Relaxed surfaces of CoSi (P21/c)

Miller indices refer to the conventional cell with roughly a = 4.4 Å, b = 4.4 Å, c = 13.5 Å, beta = 100.7°. A slab's termination, or an adsorbate's site, needn't be the most stable one. Unless it was free, the lattice is the bulk crystal's, which may come from another functional.

A (001) slab (12 Co and 12 Si atoms), relaxed in r2SCAN with the first 8 atoms held:
24
Lattice="4.3593 0 0 0 4.3707 0 0 0 25.9875" pbc="T T F"
Co 4.22 1.536 11.415
Si 1.994 0.657 11.497
Co 1.99 2.834 12.343
Si 4.216 3.714 12.261
Co 2.939 0.677 13.645
Si 0.707 1.531 13.696
Si 2.892 2.9 14.503
Co 0.75 3.767 14.544
Si 2.054 0.682 7.106
Co 4.227 1.489 7.162
Si 4.167 3.672 7.726
Co 2.02 2.834 7.936
Co 1.123 0.596 9.239
Si 3.327 1.471 9.248
Si 1.136 2.838 10.047
Co 3.27 3.703 10.117
Co 4.205 1.588 15.845
Si 2.061 0.711 15.899
Co 2.039 2.848 16.719
Si 4.257 3.719 16.709
Co 2.945 0.705 18.01
Si 0.73 1.544 18.227
Si 2.975 2.926 18.85
Co 0.787 3.732 18.809

A (001) slab (12 Co and 12 Si atoms), relaxed in r2SCAN:
24
Lattice="4.3593 0 0 0 4.3707 0 0 0 25.9861" pbc="T T F"
Si 3.232 1.453 7.114
Co 1.066 0.65 7.187
Si 1.116 2.836 7.719
Co 3.265 3.674 7.935
Co 4.209 1.552 9.247
Si 1.988 0.67 9.298
Si 4.223 3.722 10.043
Co 1.986 2.848 10.152
Co 2.934 0.656 11.452
Si 0.706 1.517 11.487
Si 2.893 2.887 12.294
Co 0.755 3.758 12.349
Co 4.201 1.573 13.637
Si 2.063 0.702 13.692
Co 2.022 2.842 14.534
Si 4.249 3.703 14.499
Co 2.97 0.662 15.834
Si 0.732 1.537 15.944
Si 2.967 2.856 16.688
Co 0.747 3.738 16.739
Co 1.691 1.489 18.051
Si 3.839 0.65 18.268
Co 3.89 2.835 18.8
Si 1.724 3.639 18.872

A (10-1) slab (36 Co and 36 Si atoms), relaxed in r2SCAN:
72
Lattice="4.3707 0 0 0 13.3978 0 0 0 26.1564" pbc="T T F"
Si 1.616 4.476 7.211
Co 3.806 5.311 7.165
Si 3.78 11.974 7.164
Co 1.589 11.201 7.28
Si 3.801 7.597 7.619
Si 1.479 0.11 7.67
Co 3.67 0.861 7.77
Co 1.606 6.711 7.846
Si 3.681 3.15 7.931
Si 1.555 9.04 8.089
Co 3.773 9.889 8.214
Co 1.53 2.357 8.308
Si 2.891 5.521 9.226
Co 0.641 4.63 9.321
Si 0.702 11.432 9.342
Co 2.855 12.281 9.255
Si 2.816 1.145 9.821
Si 0.669 7.093 9.841
Co 2.858 7.947 9.755
Co 0.64 0.287 9.974
Si 2.879 10.174 10.321
Si 0.655 2.643 10.408
Co 2.798 3.523 10.366
Co 0.656 9.326 10.504
Co 3.715 5.879 11.32
Si 3.699 12.526 11.414
Si 1.489 5.029 11.484
Co 1.563 11.673 11.486
Co 3.719 1.522 11.914
Si 1.527 0.671 12.036
Si 3.714 8.139 11.966
Co 1.542 7.293 12.084
Si 3.67 3.777 12.486
Si 1.515 9.664 12.609
Co 3.752 10.517 12.554
Co 1.523 2.926 12.653
Si 2.856 6.142 13.547
Co 2.848 12.881 13.503
Co 0.618 5.289 13.603
Si 0.701 12.029 13.67
Si 2.844 1.737 14.12
Co 2.829 8.513 14.073
Co 0.652 0.886 14.242
Si 0.656 7.667 14.19
Si 0.672 3.28 14.742
Co 2.808 4.133 14.671
Si 2.882 10.778 14.673
Co 0.656 9.927 14.837
Co 3.714 6.481 15.652
Si 3.715 13.163 15.748
Si 1.492 5.633 15.836
Co 1.573 12.283 15.79
Co 3.73 2.122 16.182
Si 1.555 1.263 16.335
Si 3.701 8.713 16.315
Co 1.513 7.86 16.401
Si 3.669 4.374 16.815
Co 3.729 11.176 16.836
Co 1.515 3.525 16.902
Si 1.479 10.285 16.93
Co 2.841 0.052 17.848
Co 0.597 5.917 17.943
Si 2.816 6.766 18.067
Si 0.69 12.656 18.226
Co 2.764 9.096 18.311
Co 0.701 1.547 18.386
Si 2.892 2.298 18.486
Si 0.57 8.209 18.538
Co 2.782 4.605 18.876
Si 2.754 11.33 18.945
Si 0.591 3.833 18.992
Co 0.564 10.495 18.991

A (10-2) slab (36 Co and 36 Si atoms), relaxed in r2SCAN:
72
Lattice="4.3707 0 0 0 14.6506 0 0 0 24.5269" pbc="T T F"
Si 3.708 2.225 6.99
Si 2.848 9.551 6.99
Si 2.782 4.892 7.274
Co 2.834 7.254 7.282
Si 3.774 12.217 7.274
Co 3.722 14.58 7.282
Co 1.558 1.52 7.448
Si 0.663 6.517 7.399
Co 0.628 8.846 7.448
Si 1.522 13.842 7.399
Co 0.575 4.091 7.619
Co 1.61 11.416 7.619
Co 2.765 3.283 8.993
Co 3.791 10.609 8.993
Si 2.817 0.808 9.172
Co 3.705 5.791 9.235
Si 3.739 8.133 9.172
Co 2.851 13.116 9.235
Si 0.636 2.467 9.283
Si 1.549 9.792 9.283
Co 0.63 0.039 9.572
Si 1.467 5.048 9.59
Co 1.556 7.364 9.572
Si 0.718 12.373 9.59
Si 3.663 4.132 10.944
Si 2.893 11.458 10.944
Co 3.715 1.807 11.056
Co 2.841 9.133 11.056
Si 2.862 6.698 11.272
Si 3.694 14.023 11.272
Si 1.526 1.035 11.418
Co 1.518 3.371 11.354
Si 0.659 8.36 11.418
Co 0.668 10.696 11.354
Co 0.617 5.903 11.581
Co 1.568 13.228 11.581
Co 2.802 5.118 12.946
Co 3.754 12.443 12.946
Si 2.845 2.661 13.109
Si 3.711 9.986 13.109
Co 2.853 0.325 13.173
Co 3.703 7.65 13.173
Si 0.677 4.323 13.255
Si 1.509 11.648 13.255
Co 0.656 1.888 13.471
Co 1.53 9.213 13.471
Si 1.478 6.888 13.583
Si 0.707 14.214 13.583
Si 3.653 5.973 14.937
Si 2.903 13.298 14.937
Co 3.741 3.657 14.955
Co 2.815 10.982 14.955
Si 3.735 1.228 15.244
Si 2.821 8.554 15.244
Co 1.519 5.23 15.292
Co 0.666 12.555 15.292
Si 1.554 2.887 15.355
Si 0.632 10.213 15.355
Co 1.605 0.412 15.534
Co 0.58 7.737 15.534
Co 2.761 6.93 16.908
Co 3.795 14.255 16.908
Co 2.813 2.175 17.079
Si 2.849 4.504 17.128
Co 3.743 9.5 17.079
Si 3.707 11.83 17.128
Co 0.648 3.766 17.245
Co 1.537 11.092 17.245
Si 0.596 6.129 17.253
Si 1.589 13.454 17.253
Si 0.663 1.47 17.537
Si 1.523 8.795 17.537

A (010) slab (36 Co and 36 Si atoms), relaxed in r2SCAN:
72
Lattice="4.3593 0 0 -1.8506 13.2694 0 0 0 25.9248" pbc="T T F"
Si 0.207 7.102 7.132
Si 0.043 11.538 7.111
Co 1.026 0.493 7.208
Si 0.24 2.754 7.156
Co 1.073 4.904 7.203
Co -0.676 9.306 7.153
Si 3.194 0.397 7.81
Si 3.248 4.864 7.76
Si 1.497 9.262 7.769
Co 2.268 11.503 7.937
Co 2.393 2.673 7.972
Co 2.376 7.104 7.989
Co 0.156 10.625 9.232
Co 0.142 1.786 9.286
Si 1.052 4.01 9.284
Co 0.158 6.169 9.301
Si -0.68 8.448 9.25
Si -0.77 12.883 9.255
Si 2.381 1.81 10.091
Si 2.386 6.248 10.111
Co 1.427 8.403 10.12
Si 2.293 10.634 10.054
Co 1.378 12.801 10.117
Co 3.273 3.958 10.154
Co 1.114 0.464 11.427
Co 1.098 4.86 11.443
Si 0.146 7.019 11.444
Co -0.751 9.301 11.394
Si 0.112 11.455 11.445
Si 0.21 2.624 11.486
Si 3.248 0.378 12.298
Co 2.35 2.669 12.349
Si 3.222 4.815 12.292
Co 2.371 7.103 12.319
Si 1.468 9.262 12.253
Co 2.347 11.505 12.295
Co 0.162 1.764 13.63
Co 0.138 6.167 13.605
Si -0.713 8.454 13.633
Co 0.159 10.601 13.576
Si -0.739 12.891 13.627
Si 1.041 4.008 13.671
Si 2.299 10.646 14.439
Si 2.397 1.814 14.479
Co 3.26 3.968 14.531
Si 2.362 6.25 14.481
Co 1.411 8.41 14.482
Co 1.395 12.806 14.498
Co 1.131 0.468 15.807
Co 1.082 4.866 15.805
Si 0.123 7.022 15.814
Co -0.764 9.312 15.77
Si 0.127 11.459 15.834
Si 0.216 2.635 15.871
Co 2.351 7.1 16.624
Si 1.457 9.26 16.641
Co 2.366 11.484 16.639
Si 3.279 0.386 16.67
Co 2.352 2.645 16.693
Si 3.188 4.821 16.675
Co 0.133 6.166 17.936
Co 0.241 1.767 17.988
Co 0.115 10.596 17.953
Si -0.685 12.872 18.115
Si 1.011 4.008 18.156
Si -0.739 8.405 18.165
Co 1.436 8.366 18.722
Co 1.482 12.777 18.717
Si 2.466 1.732 18.814
Co 3.185 3.964 18.772
Si 2.302 6.168 18.793
Si 2.269 10.516 18.769

A (100) slab (36 Co and 36 Si atoms), relaxed in r2SCAN with the first 28 atoms held:
72
Lattice="4.3707 0 0 0 13.5045 0 0 0 26.2144" pbc="T T F"
Si 3.714 6.111 10.638
Si 2.842 12.863 10.638
Co 0.604 2.886 11.293
Co 1.582 9.638 11.293
Si 2.839 3.712 11.493
Si 3.717 10.464 11.493
Si 0.654 0.611 11.74
Si 1.531 7.363 11.74
Co 2.789 1.437 11.939
Co 3.767 8.189 11.939
Si 0.657 4.964 12.595
Si 1.528 11.716 12.595
Co 2.834 5.796 12.748
Co 3.722 12.548 12.748
Si 1.471 2.514 13.48
Si 0.715 9.267 13.48
Co 3.694 3.367 13.593
Co 2.862 10.119 13.593
Co 1.508 0.146 13.923
Co 0.677 6.899 13.923
Si 3.656 0.999 14.036
Si 2.9 7.751 14.036
Co 1.536 4.47 14.768
Co 0.649 11.222 14.768
Si 3.714 5.301 14.921
Si 2.842 12.054 14.921
Co 0.604 2.076 15.577
Co 1.582 8.828 15.577
Co 0.549 3.78 7.173
Co 1.637 10.532 7.173
Si 2.738 4.527 7.259
Si 3.818 11.279 7.259
Si 0.535 1.521 7.449
Si 1.65 8.273 7.449
Co 2.706 2.263 7.711
Co 3.85 9.016 7.711
Si 0.696 5.806 8.236
Si 1.489 12.559 8.236
Co 2.878 6.577 8.444
Co 3.679 13.329 8.444
Si 1.455 3.347 9.21
Si 0.73 10.1 9.21
Co 3.673 4.194 9.374
Co 2.883 10.946 9.374
Co 1.511 0.943 9.626
Co 0.674 7.695 9.626
Si 3.648 1.806 9.726
Si 2.908 8.558 9.726
Co 1.529 5.285 10.5
Co 0.656 12.037 10.5
Si 2.834 2.901 15.807
Si 3.722 9.653 15.807
Si 1.502 6.585 16.051
Si 0.684 13.337 16.051
Co 2.8 0.654 16.244
Co 3.756 7.406 16.244
Si 0.629 4.141 16.86
Si 1.556 10.893 16.86
Co 2.818 5.014 16.974
Co 3.739 11.766 16.974
Co 3.712 2.489 17.879
Co 2.844 9.241 17.879
Si 1.493 1.672 17.994
Si 0.692 8.424 17.994
Co 0.603 6.119 18.167
Co 1.582 12.872 18.167
Si 3.756 0.167 18.362
Si 2.8 6.919 18.362
Co 1.529 3.744 18.856
Co 0.657 10.496 18.856
Si 3.698 4.433 19.123
Si 2.858 11.185 19.123

A (013) slab (48 Co and 48 Si atoms), relaxed in r2SCAN:
96
Lattice="4.3593 0 0 -1.8506 18.6548 0 0 0 26.08" pbc="T T F"
Si 0.123 17.972 7.05
Si 0.133 5.591 7.093
Si 0.273 11.773 7.109
Si 1.028 1.765 7.641
Si 1.108 7.967 7.624
Si -0.731 14.194 7.605
Co 2.303 6.055 7.696
Co 2.429 12.306 7.677
Co 2.322 18.515 7.652
Co 3.172 2.23 8.332
Co 3.326 8.415 8.298
Co 1.393 14.669 8.278
Co -0.746 16.322 8.447
Co 1.016 3.896 8.524
Co 1.11 10.073 8.482
Si 3.252 10.603 8.96
Si 1.473 16.814 8.987
Si 3.182 4.382 9.094
Co 1.988 0.066 9.198
Co 0.154 6.301 9.249
Co 0.176 12.529 9.269
Si 4.115 0.712 9.743
Si 2.398 13.209 9.749
Si 2.386 6.964 9.758
Si 1.92 2.262 10.149
Si 0.233 8.531 10.119
Si 0.153 14.707 10.122
Co -0.192 2.896 10.726
Si 1.095 4.793 10.68
Co 2.37 9.165 10.707
Si 1.069 11.014 10.687
Co 2.373 15.362 10.71
Si -0.724 17.216 10.659
Co 1.401 17.789 11.323
Co 3.217 5.345 11.359
Co -1.066 11.599 11.364
Co 1.08 0.669 11.621
Co 1.116 6.94 11.641
Co 1.103 13.141 11.655
Co 0.175 9.396 12.249
Si 3.298 1.253 12.253
Co 1.988 3.141 12.263
Si 3.247 7.485 12.301
Si -1.127 13.715 12.267
Co 0.147 15.6 12.275
Si -0.234 3.788 12.842
Si 2.408 10.032 12.826
Si 2.369 16.281 12.835
Si 0.234 11.572 13.238
Si 0.14 17.735 13.245
Si 1.951 5.328 13.254
Si 1.127 1.645 13.813
Co -0.175 5.964 13.831
Si 1.112 7.876 13.779
Co 2.371 12.219 13.817
Si 1.061 14.107 13.827
Co 2.362 18.415 13.805
Co 3.256 2.219 14.425
Co 3.243 8.42 14.439
Co -1.08 14.691 14.459
Co 1.066 3.761 14.716
Co 1.142 10.015 14.721
Co 1.107 16.226 14.757
Co 1.987 -0.001 15.37
Si 3.29 4.346 15.393
Co 1.989 6.196 15.373
Si 3.264 10.568 15.4
Co 0.192 12.465 15.354
Si -1.127 16.799 15.421
Si 2.439 13.098 15.931
Si 4.206 0.654 15.958
Si -0.233 6.829 15.961
Si 1.961 2.151 16.331
Si 1.973 8.397 16.322
Si 0.244 14.648 16.337
Co -0.176 2.832 16.811
Co -0.154 9.059 16.831
Co 2.371 15.294 16.882
Si 1.177 10.979 16.986
Si 1.107 4.758 17.12
Si 1.035 17.201 17.093
Co 3.25 5.287 17.598
Co -1.016 11.464 17.556
Co -1.104 17.693 17.633
Co 1.187 13.13 17.748
Co 2.966 0.692 17.802
Co 1.033 6.946 17.782
Co 1.93 3.054 18.403
Co 2.057 9.305 18.384
Si -1.028 13.595 18.439
Co 0.186 15.5 18.428
Si 0.731 1.166 18.475
Si 3.251 7.393 18.456
Si -0.273 3.587 18.971
Si -0.133 9.769 18.987
Si 2.386 16.043 19.03

A (102) slab (48 Co and 48 Si atoms), relaxed in r2SCAN:
96
Lattice="4.3707 0 0 0 17.3818 0 0 0 27.0689" pbc="T T F"
Si 1.525 1.053 7.044
Si 0.66 9.743 7.044
Si 0.623 3.559 7.496
Si 1.563 12.25 7.496
Co 3.731 1.641 7.582
Co 2.825 10.332 7.582
Si 1.572 6.025 7.88
Si 0.613 14.716 7.88
Co 2.785 4.112 8.064
Co 3.771 12.803 8.064
Co 3.797 6.563 8.504
Co 2.759 15.254 8.504
Co 1.554 8.223 8.562
Co 0.631 16.913 8.562
Si 2.861 0.082 9.035
Si 3.696 8.773 9.035
Co 1.532 1.991 9.148
Co 0.654 10.682 9.148
Si 3.704 2.623 9.649
Co 0.64 4.508 9.617
Si 2.852 11.313 9.649
Co 1.545 13.199 9.617
Si 2.876 5.206 10.058
Si 3.68 13.897 10.058
Si 0.704 6.821 10.311
Si 1.481 15.512 10.311
Si 0.661 0.662 10.76
Si 1.524 9.353 10.76
Co 2.845 7.493 10.853
Co 3.711 16.184 10.853
Si 1.524 3.175 11.238
Si 0.662 11.866 11.238
Co 2.843 1.313 11.325
Co 3.713 10.004 11.325
Co 3.755 3.806 11.82
Co 2.801 12.497 11.82
Co 1.573 5.389 11.944
Co 0.612 14.08 11.944
Co 0.646 7.848 12.414
Co 1.539 16.539 12.414
Si 3.703 6.004 12.519
Si 2.853 14.695 12.519
Co 0.661 1.692 12.89
Co 1.524 10.383 12.89
Si 2.842 8.502 12.958
Si 3.714 17.193 12.958
Si 2.89 2.378 13.397
Si 3.666 11.069 13.397
Si 0.705 3.984 13.672
Si 1.481 12.675 13.672
Si 1.529 6.552 14.111
Si 0.657 15.243 14.111
Co 2.847 4.671 14.179
Co 3.709 13.362 14.179
Si 1.517 0.358 14.549
Si 0.668 9.049 14.549
Co 3.725 7.206 14.655
Co 2.831 15.896 14.655
Co 3.758 0.974 15.125
Co 2.798 9.665 15.125
Co 1.569 2.556 15.249
Co 0.616 11.247 15.249
Co 0.658 5.049 15.744
Co 1.528 13.74 15.744
Si 3.709 3.187 15.831
Si 2.847 11.878 15.831
Co 1.525 7.561 16.216
Co 0.66 16.251 16.216
Si 2.846 5.701 16.309
Si 3.71 14.392 16.309
Si 3.667 8.233 16.758
Si 2.889 16.924 16.758
Si 0.691 1.157 17.01
Si 1.495 9.848 17.01
Si 1.519 3.74 17.42
Si 0.666 12.431 17.42
Co 2.826 1.855 17.452
Co 3.73 10.546 17.452
Co 3.717 4.371 17.921
Co 2.839 13.062 17.921
Si 0.675 6.281 18.034
Si 1.51 14.971 18.034
Co 2.817 6.831 18.507
Co 3.739 15.522 18.507
Co 0.574 8.49 18.565
Co 1.612 17.181 18.565
Co 0.6 2.25 19.005
Co 1.586 10.941 19.005
Si 3.758 0.338 19.188
Si 2.798 9.028 19.188
Co 1.546 4.722 19.487
Co 0.639 13.413 19.487
Si 2.808 2.804 19.573
Si 3.748 11.494 19.573
Si 3.71 5.31 20.025
Si 2.846 14.001 20.025

A (011) slab (36 Co and 36 Si atoms), relaxed in r2SCAN:
72
Lattice="4.3593 0 0 -1.8506 13.9707 0 0 0 27.6253" pbc="T T F"
Si 1.075 5.874 7.207
Co 0.189 3.872 7.858
Co 3.249 6.14 7.895
Si 0.266 9.641 8.235
Si 2.375 4.094 8.348
Si 1.034 1.83 8.434
Co 1.112 7.548 8.773
Co 2.425 9.911 8.995
Co 0.066 13.8 9.1
Co 3.229 2.096 9.27
Si 3.253 7.821 9.433
Si 0.215 5.446 9.546
Si -0.736 11.717 9.542
Si 2.247 13.949 9.674
Co 1.087 3.392 10.224
Co 2.35 5.762 10.343
Co 0.186 9.451 10.517
Co 1.368 11.882 10.49
Si 1.913 1.218 10.873
Si 3.22 3.573 11.011
Si 1.064 7.451 11.131
Si 2.398 9.864 11.232
Co -0.781 13.107 11.478
Co -0.186 1.521 11.679
Co 0.157 5.31 11.829
Co 3.288 7.679 11.986
Si 0.144 10.992 12.224
Si 1.445 13.346 12.271
Si 1.103 3.251 12.508
Si 2.396 5.629 12.612
Co 1.115 8.937 12.933
Co 2.36 11.335 13.052
Co 1.992 1.059 13.166
Co 3.241 3.45 13.354
Si 0.23 6.833 13.659
Si -1.124 9.16 13.751
Si -0.727 13.015 13.874
Si 4.129 1.371 13.966
Co 1.118 4.754 14.271
Co 2.367 7.145 14.46
Co 0.149 10.84 14.573
Co 1.394 13.238 14.693
Si 1.963 2.575 15.014
Si 3.257 4.954 15.117
Si 1.063 8.828 15.354
Si 2.364 11.183 15.401
Co 1.071 0.526 15.64
Co -0.157 2.894 15.797
Co 0.186 6.684 15.947
Co -1.07 9.068 16.148
Si 0.111 12.31 16.393
Si 3.295 0.753 16.495
Si 1.139 4.631 16.614
Si 2.446 6.986 16.753
Co 1.141 10.292 17.136
Co 2.322 12.723 17.108
Co 2.009 2.442 17.282
Co 3.272 4.812 17.401
Si 0.262 8.226 17.952
Si -0.215 2.758 18.079
Si -1.115 10.458 18.083
Si 1.106 0.383 18.192
Co 1.13 6.108 18.355
Co 2.442 8.375 18.526
Co 0.083 12.263 18.63
Co 3.247 0.656 18.852
Si 3.325 6.374 19.191
Si 1.984 4.11 19.278
Si 2.242 12.534 19.39
Co 1.11 2.064 19.731
Co -0.189 4.332 19.767
Si 3.285 2.33 20.418

A (016) slab (72 Co and 72 Si atoms), relaxed in r2SCAN:
144
Lattice="4.3593 0 0 -1.8506 29.3901 0 0 0 24.5853" pbc="T T F"
Si -0.773 21.969 7.043
Si 1.087 2.38 7.063
Si 1.079 12.188 7.066
Co 0.142 7.295 7.212
Co 0.177 17.056 7.236
Co 0.159 26.834 7.195
Si 2.348 7.993 7.32
Si 0.116 9.599 7.321
Si 0.177 19.382 7.329
Co -0.782 24.225 7.343
Si 2.311 27.561 7.321
Si 0.181 29.153 7.286
Co 1.096 4.65 7.351
Co 1.111 14.447 7.353
Si 2.398 17.801 7.357
Si 3.261 5.379 7.533
Co 3.293 12.86 7.547
Si 3.264 15.167 7.488
Co 1.371 22.639 7.513
Si 1.421 24.941 7.453
Co 3.227 3.061 7.559
Co 4.22 0.539 7.667
Co 2.295 10.359 7.705
Co 2.357 20.16 7.691
Si 1.134 6.257 8.953
Si 1.081 16.062 9
Si -0.752 25.837 8.966
Co 2.032 1.266 9.058
Co 0.143 11.106 9.08
Co 0.132 20.919 9.107
Co 1.115 8.599 9.238
Co -0.751 28.14 9.214
Si 1.957 3.694 9.268
Si 0.227 13.527 9.254
Co 1.096 18.365 9.254
Si 0.123 23.285 9.262
Si 4.159 2.09 9.373
Si 2.38 11.921 9.385
Si 2.357 21.748 9.376
Co 3.24 6.997 9.479
Co -1.06 16.835 9.489
Co 1.386 26.602 9.451
Co -0.178 4.466 9.649
Co 2.388 14.306 9.639
Si -1.142 19.121 9.618
Co 2.324 24.084 9.634
Si 1.481 28.881 9.607
Si 3.232 9.307 9.689
Si 1.15 0.366 10.979
Co 2.008 5.187 11.015
Si 1.105 10.163 10.974
Co 0.185 15.021 11.013
Si 1.045 19.989 11.005
Co 0.123 24.815 11.033
Co 1.111 2.655 11.174
Co 1.111 12.492 11.184
Co 1.068 22.29 11.207
Si -0.211 5.985 11.349
Si 1.948 7.578 11.254
Si 0.237 17.403 11.252
Si 2.351 25.639 11.338
Si 0.129 27.145 11.265
Co 3.282 1.11 11.408
Co 3.229 10.912 11.444
Si 2.412 15.813 11.35
Co -1.097 20.75 11.442
Si 3.331 3.411 11.606
Co -0.18 8.36 11.615
Si 3.242 13.236 11.65
Co 2.368 18.205 11.586
Si -1.163 23.038 11.615
Co 2.365 27.98 11.584
Si 1.117 14.063 12.936
Si 1.163 4.261 12.97
Co 1.991 9.094 12.999
Co 0.18 18.939 12.97
Si 1.028 23.888 12.979
Co 0.143 28.709 13.001
Co 1.097 6.549 13.144
Co 1.13 16.387 13.141
Si 2.009 1.66 13.247
Si 1.947 11.486 13.235
Si 0.211 21.314 13.236
Co 1.077 26.189 13.177
Si 4.231 0.154 13.32
Si -0.237 9.896 13.333
Si 2.411 19.721 13.332
Co 3.291 5.009 13.378
Co 3.248 14.807 13.401
Co -1.111 24.644 13.411
Co -0.123 2.484 13.552
Si 3.314 7.31 13.58
Co -0.185 12.278 13.573
Si 3.254 17.136 13.612
Co 2.352 22.112 13.571
Si -1.15 26.933 13.607
Co 1.971 12.993 14.946
Si 1.127 17.992 14.896
Co 0.178 22.833 14.936
Co 2.035 3.215 14.952
Si 1.142 8.178 14.967
Si 1.027 27.809 14.979
Co 2.973 0.697 15.135
Co 1.06 10.464 15.096
Co 1.119 20.302 15.106
Si 2.002 5.551 15.209
Si 1.979 15.377 15.201
Si 0.2 25.209 15.212
Si -0.123 4.014 15.323
Co 3.263 8.934 15.331
Si -0.227 13.772 15.332
Co -1.115 18.7 15.347
Si 2.403 23.605 15.317
Co -1.099 28.549 15.371
Co -0.132 6.38 15.478
Co -0.143 16.193 15.505
Co 2.327 26.033 15.528
Si 0.752 1.462 15.619
Si 3.278 11.237 15.585
Si -1.134 21.042 15.632
Co 2.003 7.139 16.895
Co 2.064 16.94 16.881
Co 0.14 26.76 16.918
Co 1.066 14.439 17.038
Co 1.133 24.238 17.026
Si 2.938 2.358 17.133
Co 2.988 4.66 17.072
Si 1.095 12.132 17.097
Si 1.099 21.92 17.052
Co 0.782 3.074 17.243
Si 1.961 9.498 17.228
Co 3.249 12.852 17.232
Co -1.096 22.649 17.234
Si -0.177 7.917 17.256
Co -0.177 10.243 17.349
Si -0.116 17.7 17.264
Si 2.011 19.306 17.266
Si 2.328 27.536 17.299
Si 0.198 29.128 17.264
Co 4.2 0.465 17.391
Co -0.142 20.004 17.373
Si 0.773 5.33 17.542
Si 3.28 15.111 17.52
Si -1.087 24.919 17.522

A (12-1) slab (72 Co and 72 Si atoms), relaxed in r2SCAN:
144
Lattice="9.7527 0 0 -1.6544 13.2953 0 0 0 24.6084" pbc="T T F"
Si 7.587 11.796 7.023
Si 3.522 4.252 7.078
Si 6.106 5.188 7.249
Co 8.41 5.201 7.184
Co 2.735 10.893 7.239
Co 1.257 4.291 7.347
Si 7.578 7.388 7.348
Si 0.434 10.835 7.337
Co 5.323 11.892 7.304
Si 2.04 13.16 7.255
Co 8.567 0.755 7.424
Si 7.746 2.944 7.416
Si 6.249 0.808 7.459
Si 0.504 6.549 7.475
Co 2.78 6.461 7.496
Si 2.025 8.709 7.504
Si 0.58 2.115 7.613
Co 5.317 7.409 7.588
Si 4.607 9.655 7.593
Co 6.893 9.665 7.638
Co -0.342 13.05 7.604
Co 2.859 2.016 7.661
Co 5.37 3.015 7.737
Co -0.338 8.712 7.874
Si -0.344 4.387 8.999
Co 4.608 5.285 8.999
Si 3.727 11.917 8.952
Co -1.084 10.994 9.098
Co 4.655 0.895 9.239
Co 7.099 4.381 9.211
Si 2.2 5.222 9.215
Si 3.726 7.49 9.248
Co 1.435 11.919 9.207
Si 9.528 0.027 9.29
Si 6.268 11.101 9.254
Si 2.261 0.798 9.443
Si 3.803 3.064 9.438
Co 8.592 6.578 9.361
Si 6.313 6.721 9.5
Co 1.437 7.55 9.47
Si 7.847 8.893 9.541
Co 5.466 13.288 9.55
Co 8.659 2.185 9.59
Co 2.969 9.802 9.577
Si 6.38 2.272 9.734
Co 1.421 3.074 9.674
Si 0.684 9.704 9.731
Co 5.459 8.903 9.781
Co 0.698 5.391 10.923
Si -0.175 11.995 10.948
Si 5.506 4.537 10.965
Co 4.774 11.163 11.019
Co 3.207 4.502 11.149
Co 7.287 12.062 11.132
Si 5.597 0.17 11.241
Co 0.736 0.996 11.191
Si 8.068 5.354 11.169
Si -0.151 7.568 11.212
Si 2.396 11.219 11.25
Co 4.727 6.731 11.285
Si 8.096 0.937 11.428
Si -0.098 3.177 11.405
Si 2.434 6.822 11.432
Co 7.301 7.674 11.386
Co 3.217 0.093 11.456
Co 4.743 2.331 11.524
Si 3.969 9.033 11.495
Co -0.932 9.883 11.519
Co 7.275 3.232 11.632
Si 2.463 2.386 11.701
Co 1.593 8.996 11.739
Si 6.522 9.853 11.693
Si 1.617 4.661 12.916
Co 6.546 5.518 12.87
Si 5.677 12.128 12.908
Co 0.864 11.282 12.976
Co 9.071 4.631 13.09
Si 4.17 5.481 13.113
Co 3.396 12.183 13.084
Si 1.698 0.281 13.181
Co 6.576 1.125 13.153
Co 0.838 6.84 13.222
Si 5.705 7.692 13.177
Si 8.237 11.337 13.204
Co 3.412 7.783 13.324
Co 9.057 0.222 13.417
Si 4.197 1.049 13.367
Si 5.743 3.295 13.359
Si 8.29 6.945 13.396
Si 0.072 9.159 13.44
Co 0.852 2.452 13.476
Co 4.932 10.012 13.459
Co 3.365 3.351 13.59
Si 2.633 9.977 13.643
Si 8.315 2.519 13.661
Co 7.441 9.123 13.686
Co 2.68 5.611 14.827
Si 7.455 4.81 14.877
Co 6.719 11.44 14.935
Si 1.759 12.242 14.874
Co 5.171 4.712 15.031
Co -0.52 12.329 15.018
Co 2.673 1.226 15.059
Si 0.293 5.621 15.068
Co 6.703 6.963 15.139
Si 1.827 7.793 15.109
Si 7.533 0.421 15.165
Co -0.453 7.935 15.247
Si 4.337 11.45 15.17
Si 0.265 1.192 15.318
Co 5.139 0.324 15.369
Co 6.705 2.595 15.401
Si 1.871 3.413 15.355
Si 4.413 7.024 15.361
Si 5.94 9.292 15.394
Co 1.04 10.133 15.397
Co 9.223 3.52 15.51
Co 3.531 9.229 15.609
Si 8.483 10.127 15.61
Si 4.413 2.597 15.656
Co 8.477 5.802 16.735
Co 2.769 11.498 16.871
Co 5.281 12.498 16.947
Co 8.481 1.464 17.005
Co 1.247 4.849 16.971
Si 3.532 4.859 17.015
Co 2.823 7.105 17.02
Si 7.559 12.399 16.995
Si 3.545 0.411 17.149
Si 6.114 5.805 17.105
Si 7.635 7.964 17.133
Co 5.36 8.053 17.112
Co 1.227 0.464 17.185
Si 0.394 11.57 17.193
Co 2.816 2.622 17.304
Si 7.705 3.679 17.271
Si 0.561 7.126 17.26
Co 6.882 10.223 17.261
Si 6.099 1.354 17.353
Co 5.404 3.621 17.369
Co -0.271 9.313 17.425
Si 2.033 9.326 17.36
Si 4.617 10.262 17.53
Si 0.552 2.718 17.585
